Relaxed structures from a DFT study of a vacancy of Ga in free-standing monolayer GaTe

They can include metastable forms and reference structures, such as a clean host or a free molecule. Learned potentials proposed many of the starting structures, and made any amorphous part.

A slab (Ga71Te72, net moment 1 μB), relaxed in HSE06:
143
Lattice="24.5458 0 0 -12.2729 21.2573 0 0 0 21" pbc="T T F"
Te -0.002 2.474 7.796
Te -2.086 6.015 7.828
Te 2.085 6.014 7.831
Te 4.166 2.306 7.949
Te 20.378 2.308 7.947
Te 6.163 5.912 8.014
Te 18.382 5.913 8.012
Te -4.122 9.5 8.019
Te 0.001 9.517 7.966
Te 4.122 9.5 8.02
Te 8.201 2.348 8.069
Te 16.342 2.348 8.068
Te 12.272 2.356 8.082
Te 10.236 5.904 8.068
Te 14.308 5.904 8.067
Te 8.199 9.471 8.069
Te 12.272 9.465 8.091
Te 16.346 9.471 8.067
Te -6.168 13.04 8.101
Te -2.058 13.034 8.057
Te 2.059 13.034 8.058
Te 6.169 13.041 8.103
Te 10.242 13.028 8.137
Te 14.304 13.028 8.136
Te -4.118 16.558 8.121
Te 0.001 16.553 8.094
Te 4.119 16.558 8.122
Te -6.163 20.069 8.121
Te -2.052 20.077 8.103
Te 2.052 20.077 8.103
Te 6.163 20.069 8.121
Te -8.24 16.61 8.18
Te 8.241 16.61 8.181
Te 12.274 16.588 8.209
Te -10.351 20.204 8.432
Te 10.351 20.204 8.434
Ga 2.101 3.632 9.001
Ga 22.441 3.635 9
Ga -0.001 7.11 9.12
Ga -4.097 7.11 9.213
Ga 4.096 7.11 9.215
Ga 8.169 -0.002 9.35
Ga 12.273 0.001 9.347
Ga 16.377 -0.001 9.349
Ga 6.135 3.545 9.264
Ga 10.23 3.543 9.328
Ga 14.314 3.543 9.327
Ga 18.409 3.546 9.262
Ga 8.187 7.096 9.3
Ga 12.272 7.092 9.328
Ga 16.357 7.096 9.298
Ga 14.314 10.644 9.35
Ga -6.154 10.656 9.314
Ga -2.051 10.651 9.262
Ga 2.051 10.651 9.263
Ga 6.154 10.656 9.316
Ga -4.099 14.187 9.346
Ga 0.001 14.184 9.323
Ga 4.1 14.188 9.347
Ga 4.131 0.051 9.42
Ga 20.413 0.053 9.417
Ga 10.231 10.644 9.351
Ga -8.202 14.214 9.388
Ga 8.203 14.214 9.39
Ga 12.273 14.201 9.419
Ga -6.151 17.729 9.409
Ga -2.05 17.719 9.357
Ga 2.051 17.719 9.357
Ga 6.152 17.73 9.409
Ga 0.001 0.461 9.523
Ga 10.266 17.736 9.541
Ga 14.283 17.736 9.544
Ga 2.049 3.473 11.439
Ga 22.495 3.476 11.436
Ga -0.001 7.057 11.574
Ga 6.099 3.521 11.72
Ga 18.443 3.524 11.718
Ga -4.052 7.026 11.668
Ga 4.052 7.026 11.67
Ga -2.039 10.61 11.713
Ga 2.039 10.61 11.714
Ga 12.273 -0.001 11.8
Ga 10.218 3.537 11.78
Ga 14.326 3.538 11.779
Ga 8.169 7.075 11.752
Ga 12.272 7.078 11.781
Ga 16.375 7.076 11.75
Ga -6.122 10.599 11.766
Ga 6.122 10.599 11.768
Ga 10.221 10.616 11.803
Ga 14.324 10.616 11.802
Ga -8.172 14.161 11.842
Ga -4.086 14.159 11.798
Ga 0.001 14.16 11.776
Ga 4.087 14.16 11.799
Ga 8.175 14.162 11.844
Ga -2.045 17.709 11.809
Ga 2.046 17.709 11.81
Ga -4.117 21.246 11.804
Ga 4.117 21.248 11.804
Te -0.006 1.745 11.944
Ga 12.273 14.166 11.873
Ga -6.146 17.712 11.863
Ga 6.147 17.714 11.863
Ga -8.252 21.22 11.867
Ga 8.247 21.227 11.864
Ga 10.233 17.703 11.986
Ga 14.319 17.705 11.989
Te -1.968 5.774 12.825
Te 1.966 5.773 12.825
Te 3.989 2.408 12.944
Te 20.553 2.412 12.942
Te 0 9.373 12.916
Te 8.143 2.371 13.013
Te 12.272 2.366 13.04
Te 16.401 2.372 13.013
Te 6.096 5.888 12.958
Te 10.212 5.901 13.022
Te 14.333 5.902 13.021
Te 18.449 5.889 12.956
Te -4.053 9.377 12.958
Te 4.053 9.377 12.96
Te 8.163 9.421 13.028
Te 12.273 9.43 13.045
Te 16.383 9.422 13.026
Te -6.111 12.945 13.048
Te -2.034 12.949 13.015
Te 2.036 12.949 13.016
Te 6.113 12.947 13.05
Te 10.215 12.958 13.085
Te 14.332 12.958 13.084
Te -8.142 16.487 13.149
Te -4.076 16.516 13.07
Te 0.001 16.515 13.051
Te 4.078 16.517 13.071
Te 8.145 16.491 13.149
Te -10.268 20.053 13.138
Te -6.148 20.082 13.104
Te -2.051 20.078 13.053
Te 2.053 20.078 13.053
Te 6.15 20.083 13.105
Te 10.266 20.057 13.135
Te 12.274 16.476 13.204

A slab (Ga71Te72, net moment 1 μB), relaxed in HSE06:
143
Lattice="24.5458 0 0 -12.2729 21.2573 0 0 0 21" pbc="T T F"
Te 4.123 2.383 7.892
Te -2.044 5.925 7.904
Te 2.055 5.952 7.91
Te -8.161 16.521 7.896
Te -6.089 20.062 7.905
Te 16.372 2.348 8.05
Te 20.433 2.305 8.003
Te 8.198 2.363 7.988
Te 12.284 2.359 8.018
Te 6.144 5.918 7.989
Te 10.229 5.906 8.01
Te 14.318 5.897 8.016
Te 18.41 5.889 8.011
Te -4.091 9.448 7.991
Te 16.36 9.444 7.995
Te 0.008 9.468 7.981
Te 4.108 9.472 8.007
Te 8.185 9.458 8.018
Te 12.266 9.45 8.015
Te -6.135 12.988 7.989
Te -2.03 12.999 7.991
Te 2.068 13.012 8.02
Te 10.219 13.002 8.047
Te 14.305 12.997 8.007
Te -4.068 16.53 7.977
Te 0.03 16.542 8.02
Te 12.21 16.539 7.996
Te -2.015 20.079 8.006
Te 0.03 2.26 8.133
Te 6.161 13.027 8.057
Te 4.133 16.558 8.079
Te 8.224 16.605 8.113
Te -10.299 20.149 8.115
Te 2.091 20.08 8.058
Te 6.221 20.078 8.115
Te 10.491 20.227 8.618
Ga 4.147 0.006 9.124
Ga 2.083 3.591 9.136
Ga 14.334 17.682 9.148
Ga 6.13 3.539 9.211
Ga 22.481 3.571 9.163
Ga -4.069 7.074 9.226
Ga -0.003 7.083 9.192
Ga 4.083 7.09 9.227
Ga -6.138 10.627 9.243
Ga -2.043 10.634 9.236
Ga -8.181 14.195 9.221
Ga -4.085 14.171 9.234
Ga -6.14 17.713 9.185
Ga -2.034 17.714 9.249
Ga -4.091 21.249 9.224
Ga 12.292 0.002 9.276
Ga 16.409 -0.001 9.321
Ga 10.23 3.54 9.257
Ga 14.321 3.54 9.28
Ga 18.43 3.533 9.277
Ga 8.181 7.089 9.258
Ga 12.273 7.085 9.265
Ga 16.366 7.085 9.256
Ga 2.051 10.639 9.251
Ga 6.148 10.644 9.276
Ga 10.226 10.631 9.279
Ga 14.319 10.629 9.254
Ga 0.008 14.176 9.263
Ga 4.101 14.183 9.303
Ga 8.203 14.209 9.319
Ga 12.274 14.192 9.273
Ga 2.061 17.718 9.303
Ga 20.468 0.05 9.441
Ga 6.161 17.728 9.373
Ga 10.276 17.699 9.437
Ga 0.291 0.161 9.976
Ga 4.046 0 11.575
Ga 2.019 3.508 11.586
Ga 22.449 3.554 11.604
Ga -0.008 7.066 11.649
Ga -6.159 17.718 11.642
Ga 14.299 17.663 11.588
Ga 12.252 0.002 11.729
Ga 6.093 3.518 11.667
Ga 10.208 3.536 11.709
Ga 14.307 3.543 11.732
Ga 18.416 3.541 11.734
Ga 4.054 7.044 11.683
Ga -4.07 7.066 11.684
Ga 8.166 7.073 11.71
Ga 12.266 7.082 11.718
Ga 16.363 7.089 11.707
Ga -2.047 10.626 11.688
Ga 2.039 10.621 11.703
Ga 6.128 10.61 11.729
Ga 10.222 10.618 11.731
Ga 14.321 10.625 11.705
Ga 18.406 10.628 11.695
Ga -8.19 14.202 11.679
Ga -4.095 14.173 11.686
Ga -0.005 14.17 11.717
Ga 12.274 14.177 11.729
Ga -2.056 17.713 11.701
Ga -4.146 21.247 11.68
Ga 16.365 0.002 11.777
Ga 4.087 14.167 11.754
Ga 8.184 14.17 11.774
Ga 2.039 17.713 11.755
Ga 6.145 17.719 11.827
Ga 20.427 0.034 11.882
Ga 10.242 17.671 11.878
Te -0.091 1.988 12.298
Te -10.61 20.19 12.274
Te 4.024 2.322 12.89
Te 8.14 2.349 12.931
Te 1.995 5.834 12.913
Te -2.02 5.872 12.928
Te 6.105 5.875 12.932
Te 18.416 5.92 12.95
Te -4.087 9.436 12.933
Te -0.007 9.42 12.926
Te -6.147 13.003 12.93
Te -2.057 12.986 12.95
Te 14.334 12.99 12.946
Te -4.122 16.543 12.923
Te -8.202 16.576 12.92
Te -6.229 20.069 12.905
Te -2.093 20.076 12.949
Te 12.251 2.363 12.978
Te 16.358 2.378 12.994
Te 20.469 2.435 13.034
Te 10.213 5.896 12.964
Te 14.317 5.91 12.971
Te 4.068 9.409 12.95
Te 8.173 9.428 12.978
Te 12.277 9.444 12.97
Te 16.366 9.45 12.958
Te 2.031 12.975 12.978
Te 6.128 12.969 12.999
Te 10.239 12.978 12.992
Te -0.022 16.53 12.977
Te 4.073 16.523 13.027
Te 12.345 16.51 13.027
Te 2.022 20.08 13
Te 8.162 16.504 13.104
Te 10.165 20.038 13.108
Te 6.102 20.073 13.105

A slab (Ga71Te72, charge -1), relaxed in r2SCAN+rVV10:
143
Lattice="24.3866 0 0 -12.1933 21.1194 0 0 0 21" pbc="T T F"
Te -0.001 2.424 7.84
Te -2.07 5.949 7.817
Te 2.068 5.949 7.817
Te 4.135 2.282 7.937
Te 20.249 2.282 7.936
Te -0.001 9.431 7.94
Te 8.147 2.334 8.024
Te 12.192 2.344 8.022
Te 16.237 2.334 8.024
Te 6.121 5.872 7.981
Te 10.169 5.874 8.019
Te 14.215 5.874 8.019
Te 18.264 5.872 7.981
Te -4.097 9.426 7.988
Te 4.094 9.426 7.988
Te 8.147 9.418 8.03
Te 16.237 9.418 8.03
Te -2.047 12.935 8.017
Te 2.044 12.935 8.016
Te -0.002 16.434 8.045
Te -2.038 19.939 8.04
Te 2.035 19.939 8.04
Te 12.192 9.418 8.053
Te -6.132 12.955 8.066
Te 6.129 12.955 8.065
Te 10.177 12.962 8.114
Te 14.207 12.962 8.114
Te -4.097 16.444 8.086
Te 4.093 16.444 8.086
Te -6.122 19.934 8.085
Te 6.119 19.934 8.084
Te -8.189 16.511 8.162
Te 8.186 16.51 8.16
Te 12.192 16.506 8.196
Te -10.27 20.079 8.462
Te 10.266 20.076 8.457
Ga 2.093 3.591 9.03
Ga 22.291 3.59 9.03
Ga -0.001 7.038 9.111
Ga 6.093 3.517 9.239
Ga 18.292 3.517 9.238
Ga -4.065 7.05 9.194
Ga 4.063 7.05 9.194
Ga -2.037 10.569 9.233
Ga 2.035 10.569 9.232
Ga 12.192 -0.002 9.287
Ga 10.164 3.522 9.279
Ga 14.22 3.521 9.28
Ga 8.133 7.055 9.263
Ga 12.192 7.055 9.285
Ga 16.251 7.054 9.263
Ga -6.113 10.587 9.284
Ga 6.111 10.587 9.284
Ga 10.163 10.591 9.321
Ga 14.221 10.59 9.321
Ga -4.072 14.088 9.313
Ga -0.002 14.081 9.283
Ga 4.069 14.088 9.313
Ga -2.037 17.601 9.312
Ga 2.034 17.601 9.312
Ga -4.071 21.112 9.306
Ga 4.07 21.111 9.306
Ga 4.136 0.052 9.45
Ga 20.249 0.052 9.449
Ga -8.145 14.133 9.371
Ga 8.142 14.133 9.37
Ga 12.192 14.142 9.409
Ga -6.111 17.619 9.395
Ga 6.108 17.618 9.394
Ga -0.004 0.421 9.601
Ga 10.192 17.621 9.568
Ga 14.192 17.622 9.569
Ga 2.024 3.415 11.441
Ga 22.36 3.415 11.441
Ga -0.001 6.987 11.54
Ga 4.022 6.963 11.623
Ga 20.363 6.963 11.623
Ga 6.062 3.493 11.668
Ga 10.154 3.517 11.704
Ga 14.23 3.517 11.704
Ga 18.322 3.492 11.667
Ga 8.119 7.038 11.688
Ga 12.192 7.044 11.712
Ga 16.265 7.038 11.688
Ga -6.079 10.528 11.709
Ga -2.026 10.529 11.658
Ga 2.023 10.529 11.657
Ga 6.077 10.528 11.709
Ga 10.156 10.571 11.746
Ga 14.228 10.571 11.746
Ga -4.057 14.06 11.739
Ga -0.002 14.057 11.709
Ga 4.054 14.06 11.739
Ga -2.03 17.59 11.739
Ga 2.027 17.589 11.738
Ga -4.063 21.094 11.734
Ga -0.001 21.113 11.712
Ga 4.061 21.094 11.733
Ga -8.108 14.088 11.798
Ga 8.105 14.088 11.798
Ga 12.192 14.134 11.839
Ga -6.102 17.603 11.825
Ga 6.099 17.603 11.824
Ga -8.144 21.051 11.873
Ga 8.142 21.051 11.873
Te -0.002 1.73 12.003
Ga -10.149 17.663 11.99
Ga 10.145 17.662 11.988
Te -1.961 5.729 12.802
Te 1.96 5.729 12.802
Te 4.001 2.391 12.92
Te 8.11 2.351 12.944
Te 16.274 2.351 12.944
Te 20.384 2.39 12.92
Te 6.071 5.853 12.905
Te 18.313 5.852 12.905
Te -4.028 9.306 12.907
Te -0.001 9.302 12.867
Te 4.026 9.307 12.907
Te 12.192 2.348 12.963
Te 10.151 5.866 12.956
Te 14.234 5.866 12.955
Te 8.114 9.368 12.97
Te 12.192 9.378 12.988
Te 16.27 9.368 12.971
Te -6.065 12.853 12.998
Te -2.019 12.854 12.958
Te 2.016 12.854 12.958
Te 6.062 12.853 12.998
Te 10.147 12.894 13.034
Te 14.237 12.893 13.034
Te -4.036 16.398 13.012
Te -0.001 16.397 12.982
Te 4.033 16.398 13.011
Te -2.013 19.945 12.984
Te 2.011 19.944 12.983
Te -8.079 16.381 13.113
Te 8.075 16.38 13.113
Te -10.143 19.981 13.103
Te -6.028 19.95 13.073
Te 6.025 19.95 13.072
Te 10.133 19.975 13.11
Te 12.191 16.416 13.183

A slab (Ga71Te72, charge -1), relaxed in r2SCAN+rVV10:
143
Lattice="24.3866 0 0 -12.1933 21.1194 0 0 0 21" pbc="T T F"
Te 4.101 2.371 7.848
Te -2.031 5.866 7.921
Te 2.04 5.915 7.882
Te -8.125 16.421 7.91
Te -6.046 19.929 7.873
Te 8.151 2.348 7.967
Te 12.215 2.343 8.002
Te 20.315 2.265 8.041
Te 18.296 5.838 8.023
Te 6.109 5.885 7.968
Te 10.17 5.871 7.992
Te 14.232 5.857 8.012
Te -4.068 9.377 7.993
Te 0.002 9.398 7.977
Te 4.081 9.415 7.988
Te 8.137 9.405 8.002
Te 12.189 9.395 8.011
Te 16.253 9.382 7.997
Te -6.104 12.902 7.99
Te -2.024 12.909 7.983
Te 2.05 12.927 8.01
Te 6.119 12.948 8.046
Te 14.205 12.923 8.019
Te -4.051 16.42 7.972
Te 0.028 16.43 8.009
Te 12.116 16.456 8.033
Te -1.997 19.946 7.986
Te 2.082 19.944 8.047
Te 16.279 2.326 8.057
Te 10.153 12.932 8.055
Te 4.111 16.453 8.089
Te 8.174 16.509 8.143
Te 6.194 19.944 8.146
Te -10.23 20.026 8.149
Te 0.04 2.239 8.175
Te 10.42 20.093 8.685
Ga 4.142 0.023 9.124
Ga 2.097 3.576 9.144
Ga 6.084 3.512 9.189
Ga 10.171 3.516 9.242
Ga 22.345 3.53 9.208
Ga -4.037 7.018 9.241
Ga 0.004 7.023 9.194
Ga 4.051 7.043 9.207
Ga 8.131 7.049 9.242
Ga -2.033 10.56 9.237
Ga 2.036 10.567 9.242
Ga 18.288 10.556 9.249
Ga -8.133 14.111 9.235
Ga -4.064 14.078 9.234
Ga -6.11 17.61 9.183
Ga -2.024 17.598 9.239
Ga 14.231 17.584 9.188
Ga -4.067 21.105 9.203
Ga 12.217 -0.002 9.265
Ga 14.238 3.511 9.28
Ga 18.328 3.493 9.302
Ga 12.198 7.041 9.26
Ga 16.266 7.035 9.262
Ga 6.106 10.579 9.265
Ga 10.16 10.573 9.279
Ga 14.226 10.568 9.261
Ga 0.003 14.081 9.258
Ga 4.072 14.09 9.304
Ga 8.142 14.125 9.336
Ga 12.189 14.124 9.297
Ga 2.045 17.6 9.305
Ga 4.112 21.107 9.338
Ga 6.122 17.614 9.416
Ga 20.327 0.039 9.548
Ga 10.198 17.58 9.545
Ga 0.277 0.153 10.081
Ga 4.042 0.001 11.541
Ga 2.013 3.502 11.561
Ga 6.048 3.492 11.619
Ga 22.313 3.51 11.626
Ga -0.004 7.009 11.626
Ga 4.023 7 11.638
Ga -6.126 17.611 11.615
Ga 14.192 17.564 11.604
Ga -4.122 21.105 11.634
Ga 10.149 3.512 11.666
Ga 14.225 3.512 11.705
Ga 18.32 3.49 11.733
Ga -4.039 7.01 11.672
Ga 8.116 7.033 11.667
Ga 12.19 7.037 11.687
Ga 16.262 7.037 11.687
Ga 2.023 10.548 11.667
Ga 6.081 10.54 11.69
Ga -2.039 10.553 11.662
Ga 10.154 10.562 11.704
Ga 14.226 10.564 11.686
Ga 18.284 10.558 11.674
Ga -8.144 14.117 11.666
Ga -4.074 14.078 11.659
Ga -0.013 14.073 11.685
Ga 4.051 14.07 11.73
Ga 12.183 14.119 11.728
Ga -2.048 17.597 11.664
Ga 2.017 17.593 11.73
Ga -0.026 21.115 11.69
Ga 8.103 14.088 11.764
Ga 6.102 17.603 11.846
Ga 4.059 21.092 11.766
Ga 10.129 17.638 11.965
Ga 8.148 21.073 11.968
Te -0.034 2.026 12.35
Te -10.462 20.082 12.319
Te 4.021 2.319 12.867
Te 8.093 2.336 12.883
Te 12.171 2.345 12.945
Te -2.002 5.839 12.925
Te 1.998 5.811 12.896
Te 6.071 5.84 12.884
Te 10.147 5.857 12.928
Te 14.223 5.868 12.947
Te 18.297 5.873 12.937
Te 4.041 9.342 12.914
Te -4.064 9.374 12.917
Te -0.009 9.356 12.898
Te 8.117 9.368 12.945
Te 12.194 9.383 12.946
Te 16.258 9.387 12.941
Te -6.11 12.917 12.914
Te -2.051 12.898 12.928
Te 14.234 12.909 12.934
Te -4.099 16.436 12.893
Te -8.142 16.472 12.913
Te -6.168 19.944 12.886
Te -2.086 19.948 12.912
Te 16.248 2.351 12.977
Te 2.005 12.881 12.951
Te 6.068 12.861 12.979
Te 10.162 12.896 12.974
Te -0.037 16.416 12.95
Te 4.02 16.401 13.013
Te 12.254 16.418 13.044
Te 1.978 19.944 12.98
Te 20.343 2.402 13.052
Te 8.081 16.357 13.118
Te 6.013 19.938 13.119
Te 10.143 19.934 13.152

A slab (Ga71Te72, charge -1), relaxed in HSE06:
143
Lattice="24.5458 0 0 -12.2729 21.2573 0 0 0 21" pbc="T T F"
Te -0.001 2.443 7.809
Te -2.085 5.989 7.803
Te 2.085 5.989 7.798
Te 4.169 2.294 7.92
Te 20.376 2.293 7.93
Te 0 9.496 7.929
Te 8.205 2.35 8.007
Te 16.343 2.349 8.015
Te 12.274 2.361 8.014
Te 6.166 5.914 7.966
Te 10.239 5.916 8.014
Te 14.308 5.915 8.015
Te 18.381 5.913 7.97
Te -4.122 9.489 7.982
Te 4.123 9.491 7.98
Te 8.204 9.484 8.03
Te 16.342 9.483 8.029
Te -2.058 13.02 8.013
Te 2.06 13.021 8.015
Te 0.001 16.541 8.04
Te -2.048 20.068 8.029
Te 2.051 20.068 8.034
Te 12.273 9.483 8.055
Te -6.171 13.04 8.063
Te 6.172 13.042 8.068
Te 10.247 13.051 8.121
Te 14.298 13.05 8.118
Te -4.122 16.551 8.078
Te 4.124 16.552 8.084
Te -6.161 20.064 8.078
Te 6.162 20.065 8.089
Te -8.246 16.621 8.166
Te 8.247 16.622 8.176
Te 12.271 16.62 8.22
Te -10.339 20.216 8.454
Te 10.339 20.216 8.465
Ga 2.107 3.61 8.992
Ga 22.439 3.61 8.999
Ga 0.001 7.086 9.085
Ga 6.137 3.542 9.213
Ga 18.408 3.543 9.221
Ga -4.093 7.097 9.176
Ga 4.093 7.096 9.171
Ga 8.188 7.102 9.249
Ga -2.049 10.638 9.22
Ga 2.05 10.638 9.219
Ga 12.273 -0.002 9.271
Ga 10.231 3.545 9.262
Ga 14.314 3.545 9.266
Ga 12.273 7.103 9.276
Ga 16.358 7.102 9.25
Ga -6.151 10.657 9.274
Ga 6.151 10.657 9.275
Ga 10.232 10.663 9.318
Ga 14.314 10.664 9.316
Ga -4.098 14.182 9.302
Ga 0 14.174 9.272
Ga 4.098 14.182 9.306
Ga -2.049 17.716 9.296
Ga 2.05 17.716 9.301
Ga -4.094 21.251 9.285
Ga 4.095 21.251 9.294
Ga 4.161 0.053 9.437
Ga 20.385 0.053 9.449
Ga -8.197 14.227 9.364
Ga 8.198 14.226 9.371
Ga 12.273 14.236 9.414
Ga -6.149 17.733 9.381
Ga 6.149 17.734 9.391
Ga 0.003 0.439 9.57
Ga 10.26 17.748 9.586
Ga 14.288 17.748 9.577
Ga 2.038 3.426 11.426
Ga 22.505 3.427 11.432
Ga -0.001 7.03 11.539
Ga 4.05 7.009 11.625
Ga 20.496 7.008 11.631
Ga 6.105 3.517 11.667
Ga 10.221 3.541 11.712
Ga 14.324 3.541 11.716
Ga 18.439 3.517 11.676
Ga 8.172 7.084 11.7
Ga 12.273 7.092 11.728
Ga 16.373 7.084 11.701
Ga -6.117 10.598 11.724
Ga -2.037 10.594 11.67
Ga 2.036 10.594 11.67
Ga 6.117 10.597 11.726
Ga 0 14.147 11.724
Ga -2.041 17.704 11.748
Ga -4.086 21.234 11.738
Ga 4.085 21.234 11.746
Ga 0 21.251 11.722
Ga 10.223 10.643 11.769
Ga 14.322 10.642 11.767
Ga -8.161 14.18 11.816
Ga -4.081 14.151 11.753
Ga 4.08 14.151 11.757
Ga 8.16 14.18 11.824
Ga -6.137 17.715 11.837
Ga 2.041 17.704 11.753
Ga 6.137 17.716 11.847
Ga 12.272 14.228 11.869
Ga -8.2 21.183 11.886
Ga 8.199 21.185 11.898
Te -0.001 1.731 11.975
Ga -10.21 17.792 12.023
Ga 10.209 17.792 12.032
Te -1.973 5.758 12.79
Te 1.973 5.757 12.784
Te 4.027 2.409 12.907
Te 8.162 2.368 12.942
Te 16.381 2.369 12.95
Te 20.518 2.411 12.916
Te 6.11 5.889 12.903
Te 18.435 5.891 12.908
Te -4.053 9.365 12.912
Te 0 9.355 12.869
Te 4.052 9.363 12.91
Te 12.272 2.364 12.964
Te 10.217 5.904 12.96
Te 14.328 5.905 12.962
Te 8.166 9.428 12.979
Te 12.273 9.44 13
Te 16.379 9.429 12.979
Te -6.101 12.937 13.006
Te -2.03 12.935 12.965
Te 2.029 12.934 12.966
Te 6.101 12.935 13.011
Te -4.057 16.504 13.017
Te -0.001 16.505 12.988
Te 4.056 16.504 13.024
Te -2.026 20.076 12.984
Te 2.023 20.076 12.989
Te 10.214 12.977 13.055
Te 14.334 12.978 13.051
Te -8.124 16.487 13.122
Te 8.124 16.485 13.131
Te -6.06 20.082 13.069
Te 6.059 20.082 13.079
Te 12.274 16.527 13.202
Te -10.179 20.108 13.153
Te 10.177 20.107 13.164

A slab (Ga71Te72, charge -1), relaxed in HSE06:
143
Lattice="24.5458 0 0 -12.2729 21.2573 0 0 0 21" pbc="T T F"
Te 4.134 2.389 7.84
Te -2.041 5.905 7.909
Te 2.056 5.953 7.876
Te -8.177 16.533 7.9
Te -6.086 20.062 7.868
Te 16.388 2.343 8.037
Te 20.449 2.28 8.025
Te 8.206 2.366 7.956
Te 12.296 2.36 7.988
Te 6.151 5.924 7.958
Te 10.238 5.911 7.978
Te 14.328 5.897 7.995
Te 18.418 5.878 8.006
Te -4.092 9.441 7.98
Te 16.362 9.445 7.983
Te 0.004 9.461 7.965
Te 4.108 9.475 7.976
Te 8.191 9.468 7.987
Te 12.271 9.458 7.993
Te -6.142 12.99 7.977
Te -2.036 12.995 7.972
Te 2.064 13.011 7.997
Te 6.159 13.033 8.028
Te 10.222 13.019 8.033
Te 14.3 13.01 8
Te -4.076 16.529 7.96
Te 0.028 16.539 7.996
Te 12.197 16.567 8.016
Te -2.011 20.077 7.974
Te 2.095 20.075 8.03
Te 4.138 16.561 8.069
Te 8.232 16.62 8.124
Te 6.238 20.077 8.128
Te -10.301 20.169 8.144
Te 0.046 2.247 8.161
Te 10.504 20.235 8.669
Ga 4.166 0.026 9.112
Ga 2.109 3.596 9.124
Ga 12.298 -0.001 9.243
Ga -2.049 3.549 9.183
Ga 6.128 3.538 9.174
Ga 10.24 3.541 9.221
Ga -4.063 7.064 9.219
Ga 0.005 7.071 9.176
Ga 4.081 7.09 9.192
Ga 8.187 7.097 9.222
Ga 12.28 7.09 9.236
Ga 16.375 7.082 9.239
Ga -6.136 10.628 9.228
Ga -2.044 10.63 9.218
Ga 2.05 10.636 9.223
Ga 14.321 10.64 9.236
Ga 6.148 10.65 9.242
Ga -8.186 14.205 9.213
Ga -4.089 14.172 9.215
Ga 0.005 14.174 9.238
Ga -10.223 17.707 9.167
Ga -6.147 17.726 9.167
Ga -2.036 17.714 9.22
Ga -4.092 21.246 9.187
Ga 14.335 3.535 9.255
Ga 18.45 3.517 9.277
Ga 10.229 10.646 9.253
Ga 4.101 14.184 9.28
Ga 8.197 14.22 9.307
Ga 12.27 14.218 9.27
Ga 2.061 17.717 9.281
Ga 4.141 21.246 9.311
Ga 6.164 17.73 9.388
Ga 20.47 0.039 9.524
Ga 10.269 17.705 9.519
Ga 0.281 0.157 10.071
Ga 4.066 0.005 11.553
Ga 2.033 3.521 11.566
Ga 6.093 3.518 11.63
Ga 22.467 3.526 11.624
Ga 4.054 7.046 11.648
Ga -0.002 7.056 11.633
Ga -6.164 17.728 11.624
Ga 14.285 17.694 11.608
Ga -4.145 21.246 11.643
Ga 10.218 3.536 11.672
Ga 14.321 3.537 11.706
Ga 18.442 3.515 11.733
Ga -4.064 7.055 11.676
Ga 8.172 7.081 11.672
Ga 12.273 7.086 11.688
Ga 16.372 7.085 11.69
Ga -6.139 10.628 11.679
Ga -2.049 10.622 11.669
Ga 2.037 10.617 11.674
Ga 6.122 10.61 11.693
Ga 10.223 10.634 11.704
Ga 14.322 10.636 11.687
Ga -8.196 14.212 11.67
Ga -4.099 14.173 11.666
Ga -0.011 14.166 11.691
Ga 4.079 14.162 11.732
Ga 12.265 14.214 11.726
Ga -2.061 17.714 11.671
Ga 2.031 17.709 11.732
Ga -0.024 21.254 11.693
Ga 8.159 14.18 11.761
Ga 6.14 17.717 11.844
Ga 4.087 21.233 11.764
Ga 10.193 17.759 11.964
Ga 8.204 21.206 11.969
Te -0.026 2.029 12.332
Te -10.536 20.226 12.312
Te 4.053 2.338 12.871
Te 8.151 2.355 12.886
Te 12.255 2.362 12.94
Te 2.014 5.848 12.895
Te -2.012 5.872 12.918
Te 6.116 5.881 12.887
Te 10.217 5.899 12.925
Te 14.319 5.909 12.941
Te 18.418 5.911 12.934
Te -4.088 9.434 12.915
Te -0.007 9.417 12.9
Te 4.07 9.405 12.914
Te 8.174 9.433 12.94
Te 12.276 9.447 12.94
Te 16.366 9.45 12.936
Te -6.149 13.003 12.912
Te -2.062 12.983 12.926
Te 2.02 12.966 12.948
Te 14.328 12.996 12.929
Te -4.124 16.545 12.895
Te -0.035 16.525 12.947
Te -8.197 16.583 12.908
Te -6.206 20.077 12.886
Te -2.095 20.079 12.911
Te 16.358 2.368 12.97
Te 20.479 2.417 13.041
Te 6.111 12.947 12.972
Te 10.231 12.983 12.966
Te 4.047 16.508 13.007
Te 12.335 16.528 13.032
Te 1.994 20.075 12.973
Te 8.132 16.463 13.106
Te 6.051 20.067 13.108
Te 10.198 20.057 13.16
